Relaxed structures from a DFT study of gaseous FeF2(CO); name: carbonyldifluoroiron

They can include metastable forms and fragments. An ion may have rearranged or come apart. Learned potentials proposed many of the starting structures.

The neutral form of FeF2(CO) (1 C, 2 F, 1 Fe and 1 O atoms, quintet), relaxed in ωB97X-D3(BJ):
5
pbc="F F F"
Fe -0.978 0.074 -0.172
F -0.96 1.185 -1.569
F -1.566 -0.994 1.133
C 1.203 -0.091 0.205
O 2.302 -0.174 0.403

The cation of FeF2(CO) (1 C, 2 F, 1 Fe and 1 O atoms, charge +1, sextet), relaxed in ωB97X-D3(BJ):
5
pbc="F F F"
Fe -0.817 0.192 -0.026
F -1.266 1.226 -1.307
F -1.696 -0.569 1.224
C 1.349 -0.299 0.036
O 2.43 -0.55 0.072

The anion of FeF2(CO) (1 C, 2 F, 1 Fe and 1 O atoms, charge -1, quartet), relaxed in ωB97X-D3(BJ):
5
pbc="F F F"
Fe 0.443 -0.13 0.308
F 1.638 1.193 0.953
F 0.835 -1.927 0.77
C -0.991 0.294 -0.69
O -1.926 0.569 -1.341
